Relaxed structures from a DFT study of SiH2I2 adsorbed on bare NiSi(010), in the setting Pnma, whose b is the shortest axis

They can include metastable forms and reference structures, such as a clean host or a free molecule. Learned potentials proposed many of the starting structures, and made any amorphous part.

A slab (H2I2Ni40Si41), relaxed in r2SCAN+rVV10 with the first 32 atoms held:
85
Lattice="10.1792 0 0 0 11.0949 0 0 0 28" pbc="T T F"
Si 4.181 0.468 5
Si 9.271 0.468 5
Si 1.636 2.305 5
Si 6.726 2.305 5
Ni 5.048 3.819 5
Ni 10.138 3.819 5
Ni 2.503 4.502 5
Ni 7.593 4.502 5
Si 4.181 6.016 5
Si 9.271 6.016 5
Si 1.636 7.853 5
Si 6.726 7.853 5
Ni 5.048 9.367 5
Ni 10.138 9.367 5
Ni 2.503 10.049 5
Ni 7.593 10.049 5
Ni 2.586 1.046 6.674
Ni 7.676 1.046 6.674
Ni 0.041 1.728 6.674
Ni 5.131 1.728 6.674
Si 3.453 3.242 6.674
Si 8.543 3.242 6.674
Si 0.908 5.079 6.674
Si 5.998 5.079 6.674
Ni 2.586 6.593 6.674
Ni 7.676 6.593 6.674
Ni 0.041 7.276 6.674
Ni 5.131 7.276 6.674
Si 3.453 8.79 6.674
Si 8.543 8.79 6.674
Si 0.908 10.627 6.674
Si 5.998 10.627 6.674
Si 4.175 5.84 8.19
Si 9.266 5.847 8.196
Si 1.626 8.029 8.191
Si 6.729 8.024 8.189
Si 4.18 0.558 8.404
Si 9.265 0.577 8.425
Si 1.615 2.216 8.391
Si 6.721 2.197 8.421
Ni 5.035 3.717 8.372
Ni 10.114 3.722 8.384
Ni 2.463 4.394 8.384
Ni 7.562 4.387 8.387
Ni 5.016 9.468 8.365
Ni 10.102 9.482 8.384
Ni 2.481 10.147 8.379
Ni 7.581 10.151 8.366
Ni 2.575 6.612 9.611
Ni 7.674 6.616 9.624
Ni 0.032 7.264 9.632
Ni 5.128 7.259 9.608
Si 0.86 5.173 9.923
Si 5.964 5.17 9.905
Si 3.417 8.696 9.908
Si 8.506 8.716 9.919
Ni 2.558 1.081 10.15
Ni 7.663 1.098 10.243
Ni 0.023 1.692 10.236
Ni 5.109 1.666 10.22
Si 3.511 3.294 10.175
Si 8.57 3.29 10.199
Si 6.104 10.539 10.168
Si 0.894 10.591 10.204
Ni 2.481 4.934 11.471
Ni 7.551 4.912 11.485
Ni 5.038 8.918 11.48
Ni 10.087 8.95 11.517
Si 4.144 11.075 11.508
Si 1.621 2.742 11.609
Ni 4.973 4.211 11.606
Ni 10.067 4.176 11.627
Si 4.255 6.441 11.575
Si 9.345 6.41 11.594
Si 6.837 7.442 11.603
Si 1.698 7.453 11.573
Ni 2.42 9.686 11.586
Ni 7.55 9.673 11.643
Si 6.637 2.703 11.669
Si 9.237 0.102 11.776
H 9.508 2.816 13.725
Si 9.568 1.326 13.795
I 2.098 1.566 13.989
I 6.677 1.639 14.06
H 9.493 0.753 15.16

A slab (H2I2Ni40Si41), relaxed in r2SCAN+rVV10 with the first 32 atoms held:
85
Lattice="10.1792 0 0 0 11.0949 0 0 0 28" pbc="T T F"
Si 4.181 0.468 5
Si 9.271 0.468 5
Si 1.636 2.305 5
Si 6.726 2.305 5
Ni 5.048 3.819 5
Ni 10.138 3.819 5
Ni 2.503 4.502 5
Ni 7.593 4.502 5
Si 4.181 6.016 5
Si 9.271 6.016 5
Si 1.636 7.853 5
Si 6.726 7.853 5
Ni 5.048 9.367 5
Ni 10.138 9.367 5
Ni 2.503 10.049 5
Ni 7.593 10.049 5
Ni 2.586 1.046 6.674
Ni 7.676 1.046 6.674
Ni 0.041 1.728 6.674
Ni 5.131 1.728 6.674
Si 3.453 3.242 6.674
Si 8.543 3.242 6.674
Si 0.908 5.079 6.674
Si 5.998 5.079 6.674
Ni 2.586 6.593 6.674
Ni 7.676 6.593 6.674
Ni 0.041 7.276 6.674
Ni 5.131 7.276 6.674
Si 3.453 8.79 6.674
Si 8.543 8.79 6.674
Si 0.908 10.627 6.674
Si 5.998 10.627 6.674
Si 4.167 5.896 8.241
Si 9.297 5.863 8.207
Si 1.633 7.994 8.234
Si 6.713 8.007 8.195
Ni 7.562 4.426 8.328
Ni 5.011 9.446 8.34
Ni 7.583 10.126 8.331
Si 9.276 0.546 8.404
Si 4.198 0.556 8.426
Si 1.63 2.228 8.388
Si 6.698 2.236 8.386
Ni 5.023 3.747 8.378
Ni 10.129 3.735 8.36
Ni 2.475 4.408 8.408
Ni 10.103 9.456 8.392
Ni 2.494 10.133 8.392
Ni 7.686 6.608 9.589
Ni 2.564 6.611 9.724
Ni 0.026 7.254 9.717
Ni 5.142 7.276 9.722
Si 5.989 5.147 9.925
Si 0.844 5.108 9.994
Si 3.443 8.715 9.961
Si 8.479 8.732 9.962
Ni 2.576 1.077 10.138
Ni 7.672 1.079 10.096
Si 8.536 3.306 10.099
Si 6.107 10.511 10.126
Ni 0.028 1.705 10.179
Si 3.524 3.259 10.185
Si 0.875 10.633 10.176
Ni 5.16 1.658 10.283
Ni 2.493 4.815 11.486
Ni 7.563 4.948 11.505
Si 6.859 7.392 11.549
Ni 10.079 9.085 11.514
Si 4.188 0.029 11.557
Ni 5.047 4.109 11.614
Si 4.26 6.313 11.61
Si 9.42 6.284 11.626
Si 1.654 7.557 11.607
Ni 5.042 8.904 11.617
Ni 2.423 9.776 11.579
Si 1.644 2.639 11.683
Si 6.807 2.671 11.749
Ni 10.014 3.995 11.7
Ni 7.51 9.674 11.727
Si 9.159 0.187 11.786
Si 8.585 2.01 13.206
H 9.615 3.213 13.193
I 5.98 10.307 13.751
I 2.2 1.572 13.935
H 8.358 1.87 14.676

A slab (H2I2Ni40Si41), relaxed in rev-vdW-DF2 with the first 32 atoms held:
85
Lattice="10.2708 0 0 0 11.1947 0 0 0 28.252" pbc="T T F"
Si 4.219 0.472 5.045
Si 9.354 0.472 5.045
Si 1.651 2.326 5.045
Si 6.787 2.326 5.045
Ni 5.093 3.853 5.045
Ni 10.229 3.853 5.045
Ni 2.526 4.543 5.045
Ni 7.661 4.543 5.045
Si 4.219 6.07 5.045
Si 9.354 6.07 5.045
Si 1.651 7.924 5.045
Si 6.787 7.924 5.045
Ni 5.093 9.451 5.045
Ni 10.229 9.451 5.045
Ni 2.526 10.139 5.045
Ni 7.661 10.139 5.045
Ni 2.609 1.055 6.734
Ni 7.745 1.055 6.734
Ni 0.041 1.744 6.734
Ni 5.177 1.744 6.734
Si 3.484 3.271 6.734
Si 8.62 3.271 6.734
Si 0.916 5.125 6.734
Si 6.052 5.125 6.734
Ni 2.609 6.652 6.734
Ni 7.745 6.652 6.734
Ni 0.041 7.341 6.734
Ni 5.177 7.341 6.734
Si 3.484 8.869 6.734
Si 8.62 8.869 6.734
Si 0.916 10.723 6.734
Si 6.052 10.723 6.734
Si 4.202 5.915 8.277
Si 9.339 5.921 8.284
Si 1.63 8.081 8.279
Si 6.779 8.075 8.276
Ni 5.078 3.762 8.439
Ni 5.062 9.547 8.43
Ni 2.501 10.228 8.443
Ni 7.646 10.231 8.433
Si 4.205 0.558 8.472
Si 9.333 0.578 8.492
Si 1.617 2.24 8.458
Si 6.766 2.22 8.489
Ni 10.203 3.766 8.451
Ni 2.487 4.439 8.453
Ni 7.631 4.432 8.456
Ni 10.195 9.563 8.455
Ni 2.598 6.679 9.737
Ni 7.742 6.679 9.749
Ni 5.172 7.322 9.729
Ni 0.031 7.326 9.757
Si 0.881 5.209 10.007
Si 6.028 5.209 9.989
Si 3.46 8.791 9.993
Si 8.594 8.805 10.003
Ni 2.584 1.089 10.219
Si 3.547 3.322 10.25
Si 6.147 10.636 10.24
Ni 7.729 1.105 10.316
Ni 0.024 1.707 10.305
Ni 5.153 1.681 10.297
Si 8.651 3.317 10.271
Si 0.912 10.689 10.278
Si 4.184 0.022 11.641
Ni 2.506 4.945 11.579
Ni 7.619 4.916 11.591
Ni 5.082 9.032 11.593
Ni 10.178 9.072 11.621
Si 1.634 2.742 11.696
Ni 5.024 4.226 11.697
Ni 10.162 4.185 11.718
Si 9.432 6.418 11.719
Si 4.301 6.46 11.704
Si 1.716 7.571 11.699
Si 6.906 7.562 11.73
Ni 2.451 9.804 11.681
Ni 7.619 9.794 11.729
Si 6.692 2.702 11.763
Si 9.315 0.129 11.858
H 9.595 2.839 13.842
Si 9.648 1.337 13.898
I 2.116 1.542 14.092
I 6.744 1.607 14.166
H 9.581 0.742 15.266

A slab (H2I2Ni40Si41), relaxed in vdW-DF2 with the first 32 atoms held:
85
Lattice="10.5823 0 0 0 11.5342 0 0 0 29.1088" pbc="T T F"
Si 4.347 0.486 5.198
Si 9.638 0.486 5.198
Si 1.701 2.396 5.198
Si 6.992 2.396 5.198
Ni 5.248 3.97 5.198
Ni 10.54 3.97 5.198
Ni 2.602 4.68 5.198
Ni 7.894 4.68 5.198
Si 4.347 6.254 5.198
Si 9.638 6.254 5.198
Si 1.701 8.164 5.198
Si 6.992 8.164 5.198
Ni 5.248 9.738 5.198
Ni 10.54 9.738 5.198
Ni 2.602 10.447 5.198
Ni 7.894 10.447 5.198
Ni 2.688 1.087 6.938
Ni 7.98 1.087 6.938
Ni 0.043 1.796 6.938
Ni 5.334 1.796 6.938
Si 3.59 3.37 6.938
Si 8.881 3.37 6.938
Si 0.944 5.28 6.938
Si 6.236 5.28 6.938
Ni 2.688 6.854 6.938
Ni 7.98 6.854 6.938
Ni 0.043 7.564 6.938
Ni 5.334 7.564 6.938
Si 3.59 9.138 6.938
Si 8.881 9.138 6.938
Si 0.944 11.048 6.938
Si 6.236 11.048 6.938
Ni 2.602 4.635 8.649
Si 4.316 6.205 8.612
Si 9.603 6.191 8.609
Si 1.668 8.229 8.617
Si 6.952 8.214 8.612
Si 4.316 0.492 8.66
Si 9.603 0.498 8.669
Si 1.665 2.392 8.656
Si 6.98 2.373 8.691
Ni 5.263 3.971 8.657
Ni 10.544 3.968 8.657
Ni 7.897 4.614 8.698
Ni 5.239 9.793 8.676
Ni 10.545 9.803 8.705
Ni 2.606 10.446 8.655
Ni 7.9 10.448 8.651
Si 0.96 5.339 10.344
Si 6.213 5.368 10.335
Ni 2.654 6.907 10.277
Ni 7.943 6.886 10.29
Ni 0.009 7.498 10.28
Ni 5.285 7.538 10.288
Si 8.862 9.047 10.32
Ni 2.668 1.148 10.424
Ni 5.325 1.744 10.443
Si 3.631 3.342 10.396
Si 8.929 3.315 10.436
Si 3.558 9.102 10.392
Si 6.311 11.08 10.402
Ni 0.028 1.733 10.451
Si 0.993 11.094 10.48
Ni 7.976 1.152 10.55
Ni 7.843 4.714 11.836
Ni 10.492 9.64 11.806
Si 4.334 0.252 11.947
Ni 5.188 4.114 11.897
Ni 10.517 4.077 11.918
Ni 2.61 4.752 11.873
Ni 5.256 9.68 11.856
Ni 7.867 10.304 11.908
Si 1.693 2.639 12.007
Si 9.602 6.207 12.036
Si 1.664 8.159 12.037
Si 9.614 0.268 12.144
Si 6.895 2.593 12.118
Si 4.341 6.276 12.09
Si 6.991 8.162 12.083
Ni 2.561 10.333 12.062
Si 10.11 0.751 14.44
I 6.594 1.839 14.63
H 10.158 2.151 14.921
I 1.954 11.442 14.866
H 9.343 11.434 15.374

A slab (H2I2Ni40Si41), relaxed in rev-vdW-DF2 with the first 32 atoms held:
85
Lattice="10.2708 0 0 0 11.1947 0 0 0 28.252" pbc="T T F"
Si 4.219 0.472 5.045
Si 9.354 0.472 5.045
Si 1.651 2.326 5.045
Si 6.787 2.326 5.045
Ni 5.093 3.853 5.045
Ni 10.229 3.853 5.045
Ni 2.526 4.543 5.045
Ni 7.661 4.543 5.045
Si 4.219 6.07 5.045
Si 9.354 6.07 5.045
Si 1.651 7.924 5.045
Si 6.787 7.924 5.045
Ni 5.093 9.451 5.045
Ni 10.229 9.451 5.045
Ni 2.526 10.139 5.045
Ni 7.661 10.139 5.045
Ni 2.609 1.055 6.734
Ni 7.745 1.055 6.734
Ni 0.041 1.744 6.734
Ni 5.177 1.744 6.734
Si 3.484 3.271 6.734
Si 8.62 3.271 6.734
Si 0.916 5.125 6.734
Si 6.052 5.125 6.734
Ni 2.609 6.652 6.734
Ni 7.745 6.652 6.734
Ni 0.041 7.341 6.734
Ni 5.177 7.341 6.734
Si 3.484 8.869 6.734
Si 8.62 8.869 6.734
Si 0.916 10.723 6.734
Si 6.052 10.723 6.734
Si 9.374 5.981 8.329
Si 6.747 8.011 8.321
Si 9.348 0.509 8.439
Si 1.625 2.3 8.412
Si 6.749 2.293 8.426
Ni 5.071 3.82 8.425
Ni 10.216 3.813 8.422
Ni 7.642 4.5 8.392
Si 4.171 6.034 8.379
Si 1.649 7.989 8.375
Ni 5.056 9.499 8.427
Ni 2.527 10.177 8.428
Ni 7.65 10.183 8.387
Si 4.245 0.517 8.452
Ni 2.496 4.493 8.487
Ni 10.207 9.497 8.453
Ni 7.752 6.661 9.798
Ni 0.025 7.324 9.94
Si 6.043 5.178 10.019
Ni 2.578 6.689 10.028
Ni 5.156 7.353 9.972
Ni 2.615 1.067 10.081
Ni 7.75 1.095 10.122
Si 8.633 3.329 10.144
Si 0.86 5.131 10.133
Si 8.563 8.823 10.06
Si 3.456 8.868 10.141
Ni 0.024 1.716 10.177
Si 3.567 3.236 10.177
Si 6.192 10.627 10.166
Si 0.916 10.734 10.173
Ni 5.237 1.679 10.286
Si 4.24 0.16 11.604
Ni 2.526 4.634 11.574
Ni 7.618 4.833 11.601
Ni 10.149 9.345 11.599
Si 1.639 2.526 11.688
Ni 5.107 3.997 11.659
Si 4.274 6.136 11.734
Si 9.431 6.199 11.748
Si 6.87 7.593 11.702
Ni 5.124 9.225 11.712
Si 9.238 0.299 11.836
Si 6.891 2.599 11.819
Ni 10.108 3.916 11.842
Si 1.601 7.862 11.758
Ni 7.613 9.848 11.82
Ni 2.427 10.061 11.775
Si 8.748 2.131 13.262
H 9.877 3.303 13.366
I 2.141 0.886 13.77
I 6.161 10.452 13.887
H 8.498 2.012 14.74

A slab (H2I2Ni40Si41), relaxed in vdW-DF2 with the first 32 atoms held:
85
Lattice="10.5823 0 0 0 11.5342 0 0 0 29.1088" pbc="T T F"
Si 4.347 0.486 5.198
Si 9.638 0.486 5.198
Si 1.701 2.396 5.198
Si 6.992 2.396 5.198
Ni 5.248 3.97 5.198
Ni 10.54 3.97 5.198
Ni 2.602 4.68 5.198
Ni 7.894 4.68 5.198
Si 4.347 6.254 5.198
Si 9.638 6.254 5.198
Si 1.701 8.164 5.198
Si 6.992 8.164 5.198
Ni 5.248 9.738 5.198
Ni 10.54 9.738 5.198
Ni 2.602 10.447 5.198
Ni 7.894 10.447 5.198
Ni 2.688 1.087 6.938
Ni 7.98 1.087 6.938
Ni 0.043 1.796 6.938
Ni 5.334 1.796 6.938
Si 3.59 3.37 6.938
Si 8.881 3.37 6.938
Si 0.944 5.28 6.938
Si 6.236 5.28 6.938
Ni 2.688 6.854 6.938
Ni 7.98 6.854 6.938
Ni 0.043 7.564 6.938
Ni 5.334 7.564 6.938
Si 3.59 9.138 6.938
Si 8.881 9.138 6.938
Si 0.944 11.048 6.938
Si 6.236 11.048 6.938
Si 1.655 2.392 8.649
Ni 5.244 3.972 8.649
Si 4.288 6.216 8.622
Si 9.637 6.181 8.589
Si 1.674 8.233 8.62
Si 6.945 8.252 8.567
Ni 7.893 10.454 8.637
Si 4.352 0.505 8.696
Si 9.617 0.504 8.689
Si 6.941 2.381 8.659
Ni 10.546 3.972 8.676
Ni 2.606 4.609 8.714
Ni 7.896 4.606 8.658
Ni 5.239 9.799 8.661
Ni 10.531 9.807 8.698
Ni 2.624 10.454 8.674
Ni 7.957 6.878 10.102
Si 6.226 5.348 10.295
Si 0.945 5.383 10.347
Ni 2.658 6.938 10.331
Ni 5.295 7.537 10.288
Ni -0.001 7.559 10.28
Ni 2.664 1.129 10.377
Ni 7.968 1.12 10.395
Si 8.872 3.311 10.439
Si 3.612 9.103 10.389
Si 8.825 9.081 10.363
Si 0.945 11.109 10.432
Ni 0.003 1.725 10.525
Si 3.677 3.278 10.463
Si 6.361 10.995 10.465
Ni 5.384 1.69 10.571
Ni 2.605 4.735 11.801
Ni 7.868 4.836 11.81
Ni 5.285 4.073 11.916
Ni 10.495 4.099 11.882
Ni 10.455 9.745 11.88
Ni 2.529 10.352 11.925
Si 4.304 0.215 11.965
Si 4.372 6.2 12.031
Si 7.028 7.934 11.99
Ni 5.267 9.596 11.998
Si 1.67 2.609 12.059
Si 9.654 6.272 12.05
Si 1.602 8.218 12.068
Ni 7.841 10.159 12.122
Si 9.466 0.329 12.235
Si 7.067 2.626 12.206
Si 8.673 1.883 13.872
H 9.59 3.039 14.109
I 6.325 10.432 14.421
I 2.2 1.643 14.457
H 8.207 1.386 15.189
